Relaxed structures from a DFT study of interstitial H at the antiphase boundary on (110) in InAs (F-43m)

They can include metastable forms and reference structures, such as a clean host or a free molecule. Learned potentials proposed many of the starting structures, and made any amorphous part.

A guest at one site (As64HIn64, charge +1), relaxed in r2SCAN:
129
Lattice="8.6396 -6.1091 0 8.6396 6.1091 0 0 0 34.6394" pbc="T T T"
As 4.315 -1.21 1.018
As 8.646 -1.21 1.026
As 12.956 -1.21 1.026
As 8.648 4.899 1.017
In 6.481 -2.723 1.122
In 6.481 3.387 1.122
In 10.801 3.365 1.101
In 10.801 -2.74 1.156
In 8.637 -5.793 3.179
In 4.326 0.317 3.179
In 8.644 0.323 3.184
In 12.958 0.323 3.184
As 6.48 -4.266 3.262
As 10.801 -4.278 3.288
As 6.482 1.843 3.262
As 10.801 1.847 3.259
As 4.323 -1.197 5.327
As 8.64 -1.195 5.328
As 12.962 -1.195 5.328
As 8.639 4.912 5.327
In 6.482 -2.712 5.425
In 10.801 -2.706 5.437
In 6.48 3.397 5.425
In 10.801 3.4 5.422
As 6.481 -4.366 7.541
As 10.801 -4.367 7.545
As 6.481 1.743 7.541
As 10.801 1.744 7.538
In 8.64 -5.941 7.595
In 4.322 0.168 7.595
In 8.641 0.169 7.596
In 12.96 0.169 7.596
As 6.481 -3.231 9.714
As 10.801 -3.231 9.717
In 4.321 -1.659 9.668
In 8.641 -1.658 9.67
In 12.96 -1.658 9.67
As 6.481 2.878 9.714
As 10.801 2.877 9.712
In 8.641 4.45 9.668
In 2.161 1.224 11.844
In 6.481 1.225 11.841
In 10.801 1.224 11.84
In 15.121 1.225 11.841
As 4.321 -0.289 11.925
As 8.641 -0.289 11.926
As 12.961 -0.289 11.926
As 8.641 5.82 11.925
As 6.481 -3.328 13.991
As 10.801 -3.328 13.994
As 6.481 2.781 13.991
As 10.801 2.781 13.99
In 4.321 -1.807 14.076
In 8.641 -1.807 14.078
In 12.961 -1.807 14.078
In 8.641 4.302 14.076
In 6.481 1.247 16.147
In 10.801 1.247 16.146
In 15.12 1.247 16.147
As 4.321 -0.274 16.222
As 8.641 -0.275 16.225
As 12.96 -0.275 16.225
In 2.161 1.248 16.15
As 8.641 5.835 16.222
As 6.479 -3.333 18.309
As 10.8 -3.332 18.314
As 6.482 2.776 18.309
As 10.8 2.777 18.308
In 4.32 -1.809 18.372
In 8.639 -1.811 18.375
In 12.961 -1.811 18.376
In 8.641 4.3 18.372
In 6.482 1.239 20.445
In 10.8 1.234 20.439
In 15.119 1.239 20.445
As 4.321 -0.28 20.539
As 8.64 -0.284 20.544
As 12.96 -0.284 20.544
In 2.161 1.24 20.45
As 8.64 5.829 20.539
As 6.48 -3.355 22.606
As 10.8 -3.362 22.62
As 10.8 2.746 22.6
As 6.481 2.754 22.606
In 4.315 -1.847 22.672
In 8.641 -1.844 22.684
In 12.959 -1.845 22.684
In 8.645 4.263 22.672
As 4.316 -0.21 24.818
As 8.637 -0.19 24.822
As 12.964 -0.191 24.822
In 6.466 1.366 24.843
In 15.134 1.366 24.843
As 8.646 5.899 24.818
In 2.161 1.37 24.872
In 10.801 1.38 24.85
In 6.51 -2.943 26.93
In 10.8 -2.81 26.878
In 6.45 3.166 26.93
In 10.801 3.186 26.937
As 4.344 -1.379 26.97
As 8.621 -1.298 27.012
As 12.98 -1.298 27.013
As 8.617 4.728 26.969
As 10.8 -4.5 28.954
In 8.538 -5.9 29.106
In 4.423 0.211 29.108
In 8.656 0.363 29.127
In 12.946 0.364 29.127
As 6.485 -4.255 29.234
As 6.477 1.854 29.235
As 10.8 1.879 29.238
H 10.796 -3.955 30.397
As 4.328 -1.228 31.327
As 8.582 -1.168 31.317
As 13.021 -1.167 31.317
As 8.635 4.882 31.327
In 6.47 -2.781 31.421
In 6.493 3.328 31.422
In 10.801 3.362 31.415
In 10.801 -2.419 31.814
In 8.615 -5.806 33.495
In 4.347 0.303 33.495
In 8.625 0.339 33.526
In 12.978 0.339 33.526
As 6.489 -4.253 33.591
As 10.801 -4.294 33.62
As 10.801 1.842 33.565
As 6.473 1.856 33.591

A guest at one site (As64HIn64, charge +1), relaxed in r2SCAN:
129
Lattice="8.6396 -6.1091 0 8.6396 6.1091 0 0 0 34.6394" pbc="T T T"
As 4.32 -1.255 1.001
As 8.639 -1.254 1.002
As 12.959 -1.254 1.002
As 8.639 4.854 1.001
In 6.48 -2.777 1.073
In 10.799 -2.776 1.072
In 6.479 3.332 1.073
In 10.799 3.332 1.073
In 8.639 -5.832 3.141
In 4.32 0.277 3.141
In 8.639 0.279 3.143
In 12.959 0.279 3.143
As 6.48 -4.311 3.233
As 10.799 -4.312 3.229
As 6.479 1.798 3.233
As 10.799 1.798 3.234
As 4.32 -1.242 5.296
As 8.639 -1.239 5.299
As 12.959 -1.239 5.299
As 8.64 4.867 5.296
In 6.48 -2.753 5.376
In 10.799 -2.752 5.369
In 6.479 3.356 5.376
In 10.799 3.353 5.379
In 8.638 -5.98 7.547
As 6.481 -4.404 7.509
As 10.799 -4.409 7.496
In 4.321 0.129 7.547
In 8.637 0.132 7.55
In 12.962 0.132 7.55
As 6.478 1.705 7.509
As 10.799 1.701 7.513
In 4.317 -1.699 9.621
In 8.631 -1.692 9.627
In 12.968 -1.692 9.627
In 8.642 4.41 9.621
As 6.478 -3.275 9.685
As 10.799 -3.259 9.658
As 6.482 2.834 9.685
As 10.799 2.834 9.687
In 2.16 1.186 11.742
In 6.478 1.167 11.787
In 10.799 1.189 11.808
In 15.121 1.167 11.787
As 4.313 -0.337 11.897
As 8.645 -0.336 11.905
As 12.954 -0.336 11.905
As 8.646 5.772 11.897
As 10.8 -3.333 13.905
As 6.489 -3.387 13.953
In 4.338 -1.873 14.031
As 6.47 2.722 13.953
As 10.799 2.737 13.979
In 8.621 4.236 14.031
In 8.61 -1.829 14.066
In 12.989 -1.829 14.066
In 2.16 0.888 15.695
In 10.799 1.228 16.15
In 6.492 1.255 16.14
In 15.107 1.256 16.14
As 4.378 -0.357 16.22
As 8.636 -0.298 16.222
As 12.963 -0.298 16.222
As 8.582 5.752 16.22
H 10.797 -3.866 17.32
As 6.475 -3.358 18.328
As 10.799 2.729 18.329
As 6.484 2.751 18.328
In 4.3 -1.85 18.424
In 8.538 -1.72 18.44
In 13.061 -1.721 18.439
In 8.659 4.259 18.424
As 10.799 -3.12 18.66
In 10.799 1.24 20.512
In 6.464 1.265 20.518
In 15.134 1.264 20.517
As 4.339 -0.314 20.576
As 8.619 -0.255 20.62
As 12.979 -0.256 20.619
In 2.159 1.153 20.598
As 8.62 5.795 20.576
As 6.488 -3.356 22.672
As 10.799 -3.356 22.677
As 10.799 2.749 22.661
As 6.47 2.754 22.672
In 4.322 -1.851 22.759
In 8.637 -1.838 22.767
In 12.961 -1.838 22.767
In 8.636 4.258 22.759
As 4.317 -0.195 24.872
As 8.643 -0.191 24.88
As 12.955 -0.19 24.88
In 2.159 1.384 24.949
In 6.477 1.377 24.937
In 10.799 1.388 24.935
In 15.121 1.377 24.937
As 8.641 5.914 24.872
In 6.48 -2.905 27.009
In 10.799 -2.903 27.021
As 4.32 -1.332 27.045
As 8.639 -1.332 27.05
As 12.959 -1.332 27.05
In 6.479 3.204 27.009
In 10.799 3.207 27.011
As 8.638 4.777 27.045
In 8.638 -5.795 29.181
In 4.321 0.314 29.181
In 8.639 0.316 29.183
In 12.959 0.315 29.183
As 6.479 -4.281 29.26
As 10.799 -4.283 29.266
As 6.479 1.829 29.26
As 10.799 1.828 29.26
As 4.32 -1.248 31.323
As 8.639 -1.248 31.325
As 12.959 -1.248 31.325
As 8.639 4.861 31.323
In 6.48 -2.768 31.417
In 10.799 -2.768 31.42
In 6.479 3.341 31.417
In 10.799 3.341 31.417
In 8.639 -5.829 33.485
In 4.32 0.28 33.485
In 8.639 0.281 33.487
In 12.959 0.281 33.487
As 6.48 -4.307 33.556
As 10.799 -4.307 33.557
As 6.479 1.803 33.556
As 10.799 1.803 33.556

A guest at one site (As64HIn64, charge +1), relaxed in r2SCAN:
129
Lattice="8.6396 -6.1091 0 8.6396 6.1091 0 0 0 34.6394" pbc="T T T"
As 8.641 -1.26 0.916
In 6.472 -2.773 1.038
In 10.81 -2.774 1.038
As 4.321 -1.244 0.978
As 12.961 -1.244 0.978
In 6.484 3.345 1.05
In 10.798 3.345 1.05
As 8.641 4.872 0.99
In 8.64 0.33 2.988
In 8.641 -5.816 3.129
In 4.326 0.279 3.115
In 12.956 0.278 3.115
As 6.471 -4.3 3.216
As 10.81 -4.3 3.216
As 6.477 1.818 3.231
As 10.805 1.818 3.231
As 8.64 -1.438 4.999
As 4.297 -1.195 5.311
As 12.984 -1.195 5.311
As 8.64 4.915 5.306
In 6.369 -2.801 5.395
In 10.912 -2.801 5.395
In 6.502 3.386 5.375
In 10.779 3.386 5.375
H 8.641 -0.325 6.051
As 6.479 -4.396 7.545
As 10.804 -4.396 7.545
As 6.448 1.773 7.547
As 10.835 1.774 7.547
In 8.642 -5.975 7.588
In 4.323 0.131 7.601
In 12.96 0.131 7.601
In 8.642 0.364 8.037
As 6.454 -3.276 9.728
As 10.828 -3.276 9.728
In 4.327 -1.652 9.706
In 12.954 -1.652 9.706
As 6.475 2.879 9.747
As 10.807 2.879 9.747
In 8.641 4.458 9.696
In 8.641 -1.784 9.784
In 2.161 1.205 11.891
In 6.476 1.221 11.887
In 10.807 1.22 11.887
In 15.122 1.205 11.891
As 4.325 -0.302 11.963
As 8.642 -0.299 11.967
As 12.959 -0.302 11.963
As 8.642 5.804 11.958
As 6.483 -3.337 14.023
As 10.801 -3.337 14.023
As 6.483 2.772 14.027
As 10.8 2.773 14.027
In 4.323 -1.819 14.124
In 8.642 -1.816 14.134
In 12.961 -1.819 14.124
In 8.642 4.293 14.124
In 2.162 1.24 16.193
In 6.481 1.24 16.196
In 10.803 1.24 16.195
In 15.122 1.24 16.193
As 4.322 -0.283 16.258
As 8.642 -0.28 16.264
As 12.962 -0.283 16.258
As 8.642 5.827 16.258
As 6.482 -3.338 18.342
As 10.803 -3.338 18.342
As 6.482 2.772 18.344
As 10.802 2.772 18.344
In 4.322 -1.815 18.422
In 8.642 -1.817 18.424
In 12.962 -1.815 18.422
In 8.642 4.294 18.421
In 2.163 1.235 20.49
In 6.482 1.236 20.491
In 10.802 1.235 20.491
In 15.122 1.235 20.489
As 4.323 -0.285 20.575
As 8.642 -0.285 20.575
As 12.962 -0.285 20.575
As 8.642 5.824 20.575
As 6.482 -3.359 22.639
As 10.802 -3.359 22.639
As 6.482 2.751 22.64
As 10.802 2.751 22.64
In 4.323 -1.845 22.726
In 8.642 -1.846 22.725
In 12.962 -1.845 22.726
In 8.642 4.264 22.726
As 8.642 -0.194 24.846
As 4.323 -0.195 24.851
As 12.961 -0.194 24.851
In 2.162 1.378 24.897
In 6.482 1.379 24.898
In 10.802 1.379 24.898
In 15.122 1.378 24.897
As 8.642 5.914 24.851
In 6.482 -2.906 26.97
In 10.802 -2.906 26.97
As 4.323 -1.333 27.022
As 8.642 -1.332 27.016
As 12.961 -1.333 27.022
In 6.481 3.204 26.972
In 10.802 3.204 26.972
As 8.642 4.776 27.023
In 8.642 -5.791 29.144
In 4.323 0.319 29.142
In 8.642 0.324 29.13
In 12.96 0.319 29.142
As 6.481 -4.279 29.231
As 10.802 -4.279 29.231
As 6.481 1.835 29.234
As 10.802 1.835 29.234
As 4.324 -1.239 31.299
As 8.641 -1.245 31.274
As 12.959 -1.239 31.299
As 8.641 4.868 31.3
In 6.481 -2.764 31.379
In 10.802 -2.764 31.379
In 6.479 3.35 31.383
In 10.803 3.35 31.383
In 4.324 0.29 33.45
In 8.641 0.295 33.41
In 12.958 0.291 33.45
In 8.641 -5.824 33.454
As 6.481 -4.302 33.53
As 10.801 -4.302 33.53
As 6.482 1.815 33.536
As 10.8 1.815 33.536

A guest at one site (As64HIn64, charge +1), relaxed in r2SCAN:
129
Lattice="8.6396 -6.1091 0 8.6396 6.1091 0 0 0 34.6394" pbc="T T T"
In 10.813 -2.76 1.039
In 6.494 -2.749 1.037
As 4.331 -1.229 0.987
As 8.656 -1.231 0.985
As 12.967 -1.229 0.983
In 10.815 3.349 1.049
In 6.491 3.364 1.031
As 8.659 4.875 0.98
In 8.656 -5.821 3.12
In 4.351 0.318 3.112
In 8.654 0.31 3.114
In 12.967 0.303 3.118
As 6.501 -4.304 3.192
As 10.814 -4.292 3.219
As 6.501 1.836 3.202
As 10.813 1.83 3.229
As 4.347 -1.254 5.245
In 6.514 -2.781 5.338
In 10.806 -2.639 5.275
As 8.622 -1.183 5.292
As 12.99 -1.187 5.303
In 6.495 3.385 5.336
As 8.658 4.904 5.299
In 10.801 3.362 5.393
As 6.45 -4.367 7.532
H 3.085 1.085 7.47
As 10.817 1.736 7.534
As 6.547 1.768 7.511
As 10.466 -4.148 7.557
In 4.778 -0.183 7.576
In 8.685 0.142 7.583
In 12.954 0.145 7.586
In 17.162 0.073 7.6
As 6.503 -3.284 9.738
In 12.97 -1.663 9.669
In 8.613 -1.631 9.711
As 6.466 2.834 9.724
As 10.78 2.839 9.724
In 8.622 4.415 9.712
As 10.779 -3.21 9.786
In 4.317 -1.754 9.801
As 12.95 -0.321 11.941
In 2.122 1.197 11.893
In 6.472 1.216 11.884
In 10.797 1.203 11.881
In 15.111 1.19 11.888
As 4.303 -0.289 11.97
As 8.625 -0.294 11.969
As 8.623 5.779 11.961
As 6.469 -3.346 14.016
As 10.789 -3.344 14.022
As 6.465 2.766 14.025
As 10.794 2.758 14.021
In 4.308 -1.826 14.125
In 8.628 -1.825 14.122
In 12.949 -1.82 14.116
In 8.633 4.274 14.13
In 2.152 1.235 16.193
In 6.471 1.233 16.193
In 10.793 1.231 16.195
In 15.111 1.235 16.19
As 4.312 -0.289 16.256
As 8.631 -0.289 16.255
As 12.952 -0.29 16.253
As 8.632 5.821 16.255
As 6.474 -3.343 18.339
As 10.794 -3.342 18.341
As 6.475 2.767 18.341
As 10.793 2.767 18.341
In 4.314 -1.821 18.421
In 8.634 -1.82 18.421
In 12.955 -1.821 18.419
In 8.634 4.29 18.421
In 2.157 1.233 20.491
In 6.476 1.233 20.491
In 10.796 1.233 20.491
In 15.116 1.233 20.49
As 4.317 -0.289 20.574
As 8.636 -0.288 20.574
As 12.956 -0.288 20.573
As 8.636 5.821 20.574
As 6.479 -3.359 22.639
As 10.799 -3.359 22.64
As 6.479 2.75 22.64
As 10.799 2.75 22.64
In 4.319 -1.846 22.728
In 8.639 -1.846 22.728
In 12.959 -1.845 22.727
In 8.639 4.263 22.728
As 4.322 -0.193 24.852
As 8.641 -0.193 24.852
As 12.961 -0.193 24.851
In 2.162 1.381 24.9
In 6.481 1.381 24.899
In 10.801 1.381 24.9
In 15.121 1.381 24.899
As 8.641 5.916 24.852
In 6.484 -2.902 26.972
In 10.803 -2.902 26.973
As 4.323 -1.329 27.024
As 8.643 -1.329 27.024
As 12.963 -1.328 27.024
In 6.483 3.207 26.972
In 10.803 3.206 26.974
As 8.643 4.781 27.024
In 8.646 -5.784 29.146
In 4.326 0.325 29.146
In 8.646 0.325 29.146
In 12.966 0.325 29.145
As 6.486 -4.271 29.234
As 10.806 -4.271 29.235
As 6.486 1.838 29.234
As 10.806 1.839 29.237
As 4.329 -1.233 31.302
As 8.648 -1.232 31.303
As 12.969 -1.232 31.302
As 8.647 4.877 31.302
In 6.489 -2.754 31.382
In 10.808 -2.752 31.382
In 6.488 3.354 31.381
In 10.808 3.357 31.384
In 8.65 -5.809 33.454
As 6.49 -4.288 33.534
As 10.811 -4.289 33.532
In 4.331 0.297 33.454
In 8.652 0.299 33.455
In 12.969 0.3 33.453
As 6.491 1.82 33.533
As 10.811 1.823 33.536

A guest at one site (As64HIn64, charge +1), relaxed in r2SCAN:
129
Lattice="8.6396 -6.1091 0 8.6396 6.1091 0 0 0 34.6394" pbc="T T T"
H 8.642 -0.722 0.002
As 4.318 -1.231 1.009
As 12.966 -1.231 1.009
As 8.642 4.901 1.01
In 6.381 -2.868 1.12
In 10.903 -2.868 1.12
In 6.502 3.371 1.105
In 10.782 3.371 1.105
As 8.642 -1.469 1.342
In 8.641 -5.829 3.193
In 4.337 0.256 3.199
In 12.946 0.256 3.199
As 6.462 -4.333 3.3
As 10.821 -4.333 3.3
In 8.642 0.368 3.281
As 6.462 1.835 3.257
As 10.821 1.835 3.257
As 8.641 4.88 5.342
In 6.48 -2.751 5.448
In 10.803 -2.751 5.448
As 4.33 -1.233 5.354
As 8.641 -1.232 5.359
As 12.952 -1.233 5.354
In 6.478 3.372 5.44
In 10.804 3.372 5.44
In 8.641 -5.977 7.616
As 6.485 -4.398 7.561
As 10.797 -4.398 7.561
In 4.323 0.144 7.619
In 8.641 0.137 7.63
In 12.959 0.144 7.619
As 6.483 1.716 7.553
As 10.799 1.716 7.553
As 6.481 -3.257 9.73
As 10.801 -3.257 9.731
In 4.321 -1.684 9.691
In 8.641 -1.686 9.702
In 12.96 -1.684 9.691
As 6.48 2.852 9.726
As 10.801 2.852 9.726
In 8.641 4.423 9.693
As 4.321 -0.308 11.941
As 8.641 -0.306 11.947
As 12.96 -0.308 11.941
In 2.161 1.205 11.864
In 6.48 1.206 11.862
In 10.802 1.206 11.862
In 15.12 1.205 11.864
As 8.64 5.801 11.941
As 6.481 -3.341 14.006
As 10.8 -3.341 14.006
As 6.48 2.768 14.004
As 10.801 2.768 14.004
In 4.321 -1.821 14.098
In 8.64 -1.822 14.101
In 12.96 -1.821 14.098
In 8.64 4.288 14.098
As 4.321 -0.283 16.237
As 8.64 -0.282 16.238
As 12.96 -0.283 16.237
In 2.161 1.239 16.167
In 6.48 1.24 16.166
In 10.8 1.24 16.166
In 15.12 1.239 16.168
As 8.64 5.826 16.237
As 6.481 -3.335 18.323
As 10.8 -3.335 18.323
As 6.48 2.775 18.321
As 10.801 2.775 18.321
In 4.321 -1.812 18.393
In 8.64 -1.813 18.392
In 12.96 -1.812 18.393
In 8.64 4.297 18.394
In 2.161 1.241 20.463
In 6.481 1.243 20.462
In 10.8 1.243 20.462
In 15.12 1.241 20.463
As 4.321 -0.278 20.553
As 8.641 -0.277 20.55
As 12.96 -0.278 20.553
As 8.641 5.831 20.554
As 6.481 -3.35 22.619
As 10.801 -3.35 22.619
As 6.481 2.762 22.617
As 10.801 2.762 22.617
In 4.322 -1.836 22.696
In 8.641 -1.837 22.69
In 12.96 -1.836 22.696
In 8.641 4.276 22.699
As 4.323 -0.185 24.83
As 8.641 -0.18 24.817
As 12.96 -0.185 24.83
As 8.641 5.928 24.834
In 2.164 1.388 24.87
In 6.48 1.391 24.867
In 10.802 1.391 24.867
In 15.119 1.388 24.87
In 6.473 -2.897 26.947
In 10.81 -2.897 26.947
In 6.484 3.219 26.941
In 10.799 3.219 26.941
As 4.319 -1.314 27.006
As 8.641 -1.33 26.978
As 12.963 -1.314 27.006
As 8.641 4.795 27.008
In 8.642 -5.778 29.129
In 8.642 0.334 29.063
In 4.323 0.353 29.107
In 12.96 0.353 29.107
As 6.487 -4.253 29.226
As 10.796 -4.253 29.226
As 6.488 1.857 29.217
As 10.795 1.857 29.217
As 8.642 -1.256 31.225
As 4.332 -1.201 31.274
As 12.952 -1.201 31.274
As 8.642 4.893 31.3
In 6.453 -2.759 31.387
In 10.831 -2.759 31.387
In 6.463 3.393 31.351
In 10.82 3.393 31.351
In 8.642 0.632 33.016
In 8.642 -5.816 33.47
As 6.478 -4.291 33.542
As 10.805 -4.291 33.542
In 4.31 0.265 33.461
In 12.974 0.265 33.461
As 6.424 1.877 33.54
As 10.86 1.877 33.541

A guest at one site (As64HIn64, charge +1), relaxed in r2SCAN:
129
Lattice="8.6396 -6.1091 0 8.6396 6.1091 0 0 0 34.6394" pbc="T T T"
H 7.716 -1.876 1.012
As 4.26 -1.195 1.005
As 12.995 -1.222 1.003
As 8.971 -1 0.996
As 8.625 4.87 1.005
In 6.009 -3.113 1.09
In 10.913 -2.831 1.078
In 6.486 3.331 1.078
In 10.759 3.337 1.08
In 8.662 -5.845 3.163
In 12.933 0.237 3.21
In 4.326 0.282 3.21
As 6.472 -4.345 3.326
As 10.803 -4.298 3.264
In 8.655 0.366 3.265
As 6.468 1.83 3.256
As 10.83 1.849 3.272
As 8.638 -1.227 5.342
As 8.635 4.896 5.336
In 10.793 -2.752 5.438
As 4.312 -1.208 5.36
As 12.949 -1.239 5.366
In 6.481 3.371 5.434
In 10.797 3.384 5.446
In 6.462 -2.715 5.453
In 8.636 -5.967 7.615
As 6.48 -4.386 7.553
As 10.794 -4.391 7.559
In 8.639 0.143 7.618
In 4.323 0.158 7.632
In 12.955 0.154 7.623
As 6.484 1.726 7.554
As 10.795 1.726 7.554
As 6.478 -3.251 9.727
As 10.798 -3.249 9.728
In 4.318 -1.678 9.696
In 8.638 -1.678 9.695
In 12.959 -1.676 9.694
As 6.479 2.86 9.729
As 10.797 2.86 9.728
In 8.637 4.432 9.695
As 4.319 -0.302 11.945
As 8.639 -0.302 11.943
As 12.959 -0.302 11.944
In 2.16 1.212 11.866
In 6.479 1.211 11.866
In 10.799 1.211 11.865
In 15.119 1.211 11.865
As 8.64 5.808 11.942
As 6.48 -3.338 14.008
As 10.8 -3.337 14.008
As 6.48 2.772 14.008
As 10.8 2.772 14.008
In 4.32 -1.817 14.102
In 8.64 -1.817 14.101
In 12.96 -1.817 14.102
In 8.64 4.292 14.1
As 4.321 -0.281 16.241
As 8.641 -0.281 16.24
As 12.961 -0.281 16.241
In 2.161 1.241 16.171
In 6.481 1.241 16.171
In 10.801 1.241 16.171
In 15.121 1.241 16.171
As 8.641 5.828 16.24
As 6.482 -3.336 18.327
As 10.802 -3.335 18.326
As 6.482 2.774 18.326
As 10.802 2.774 18.326
In 4.322 -1.813 18.398
In 8.642 -1.813 18.398
In 12.961 -1.813 18.399
In 8.642 4.296 18.398
In 2.162 1.239 20.468
In 6.482 1.239 20.468
In 10.801 1.239 20.468
In 15.122 1.239 20.469
As 4.322 -0.282 20.558
As 8.642 -0.282 20.558
As 12.961 -0.281 20.559
As 8.642 5.827 20.559
As 6.482 -3.355 22.625
As 10.802 -3.354 22.624
As 6.482 2.755 22.624
As 10.801 2.755 22.624
In 4.322 -1.842 22.702
In 8.642 -1.841 22.703
In 12.961 -1.841 22.703
In 8.642 4.269 22.705
As 4.322 -0.192 24.835
As 8.641 -0.19 24.835
As 12.961 -0.192 24.837
As 8.642 5.919 24.838
In 2.163 1.382 24.876
In 6.48 1.382 24.875
In 10.801 1.382 24.876
In 15.12 1.381 24.877
In 6.482 3.208 26.949
In 6.48 -2.905 26.955
In 10.802 -2.901 26.95
As 4.321 -1.327 27.008
As 8.64 -1.33 27.005
As 12.961 -1.326 27.01
In 10.8 3.207 26.951
As 8.641 4.781 27.01
In 8.64 -5.79 29.128
In 4.325 0.339 29.109
In 8.641 0.323 29.115
In 12.958 0.329 29.123
As 6.482 -4.271 29.228
As 10.795 -4.272 29.218
As 6.487 1.844 29.221
As 10.798 1.841 29.222
As 12.954 -1.251 31.272
As 4.315 -1.221 31.27
As 8.644 -1.238 31.282
As 8.636 4.88 31.298
In 10.798 -2.772 31.371
In 6.467 -2.733 31.357
In 6.481 3.348 31.375
In 10.802 3.364 31.36
In 12.94 0.248 33.429
In 4.328 0.283 33.425
In 8.66 0.372 33.361
In 8.663 -5.846 33.475
As 6.477 -4.33 33.483
As 10.806 -4.299 33.534
As 6.472 1.826 33.542
As 10.833 1.852 33.527

A guest at one site (As64HIn64, charge +1), relaxed in r2SCAN:
129
Lattice="8.6396 -6.1091 0 8.6396 6.1091 0 0 0 34.6394" pbc="T T T"
In 10.801 -2.697 0.935
In 6.495 -2.799 1.034
As 4.34 -1.277 0.952
As 8.624 -1.225 0.99
As 12.978 -1.225 0.99
In 6.468 3.31 1.034
In 10.801 3.332 1.042
As 8.623 4.833 0.952
As 10.801 -4.515 2.895
In 8.54 -5.914 3.117
In 4.423 0.195 3.116
In 8.663 0.314 3.128
In 12.939 0.314 3.128
As 6.473 -4.283 3.239
As 6.49 1.826 3.239
As 10.801 1.846 3.241
H 10.805 -3.727 4.211
As 4.323 -1.21 5.333
As 8.582 -1.166 5.325
As 13.02 -1.166 5.325
As 8.64 4.899 5.333
In 6.462 -2.763 5.422
In 6.5 3.346 5.422
In 10.801 3.378 5.413
In 10.801 -2.396 5.884
As 10.801 1.738 7.545
In 8.616 -5.964 7.612
As 6.485 -4.362 7.57
As 10.801 -4.39 7.624
In 4.346 0.145 7.612
In 8.626 0.176 7.635
In 12.976 0.176 7.634
As 6.477 1.747 7.57
As 6.482 -3.228 9.743
In 4.311 -1.666 9.702
In 8.643 -1.657 9.712
In 12.959 -1.657 9.712
As 6.481 2.881 9.743
As 10.801 2.86 9.728
In 8.651 4.443 9.703
As 10.801 -3.238 9.786
In 2.161 1.209 11.912
In 6.479 1.227 11.88
In 10.801 1.226 11.88
In 15.123 1.227 11.88
As 4.325 -0.295 11.952
As 8.64 -0.286 11.958
As 12.962 -0.286 11.958
As 8.638 5.814 11.952
As 6.483 -3.33 14.021
As 10.801 -3.325 14.032
As 6.479 2.779 14.021
As 10.801 2.783 14.019
In 4.324 -1.81 14.115
In 8.639 -1.806 14.117
In 12.963 -1.806 14.117
In 8.639 4.299 14.115
In 2.162 1.246 16.192
In 6.48 1.246 16.187
In 10.801 1.248 16.184
In 15.122 1.246 16.187
As 4.321 -0.276 16.251
As 8.641 -0.274 16.253
As 12.961 -0.274 16.253
As 8.641 5.833 16.251
As 6.482 -3.332 18.337
As 10.801 -3.331 18.34
As 6.481 2.777 18.337
As 10.801 2.777 18.336
In 4.322 -1.811 18.411
In 8.641 -1.809 18.412
In 12.961 -1.809 18.412
In 8.641 4.298 18.411
In 2.162 1.238 20.481
In 6.481 1.239 20.481
In 10.801 1.239 20.48
In 15.122 1.239 20.481
As 4.322 -0.282 20.568
As 8.641 -0.281 20.569
As 12.961 -0.281 20.569
As 8.641 5.827 20.568
As 6.482 -3.356 22.632
As 10.801 -3.356 22.63
As 6.481 2.753 22.632
As 10.801 2.752 22.632
In 4.321 -1.844 22.715
In 8.641 -1.843 22.716
In 12.961 -1.843 22.716
In 8.641 4.265 22.715
As 4.321 -0.196 24.842
As 8.641 -0.194 24.844
As 12.962 -0.194 24.844
As 8.642 5.914 24.842
In 2.162 1.377 24.882
In 6.481 1.378 24.886
In 10.801 1.378 24.887
In 15.122 1.378 24.886
In 6.482 -2.909 26.96
In 10.801 -2.904 26.951
As 4.322 -1.335 27.012
As 8.64 -1.333 27.014
As 12.962 -1.333 27.014
In 6.48 3.201 26.96
In 10.801 3.201 26.961
As 8.641 4.774 27.012
In 8.641 -5.794 29.13
In 4.322 0.315 29.13
In 8.64 0.317 29.134
In 12.963 0.317 29.134
As 6.483 -4.279 29.224
As 10.801 -4.281 29.208
As 6.48 1.83 29.224
As 10.801 1.828 29.222
In 10.801 -2.766 31.348
As 4.319 -1.249 31.284
As 8.643 -1.241 31.294
As 12.96 -1.241 31.294
As 8.644 4.86 31.284
In 6.484 -2.762 31.368
In 6.479 3.347 31.368
In 10.801 3.336 31.371
In 8.638 -5.833 33.434
In 4.324 0.276 33.434
In 8.639 0.29 33.444
In 12.964 0.29 33.444
As 6.49 -4.306 33.517
As 10.801 -4.308 33.495
As 6.473 1.803 33.517
As 10.801 1.807 33.53
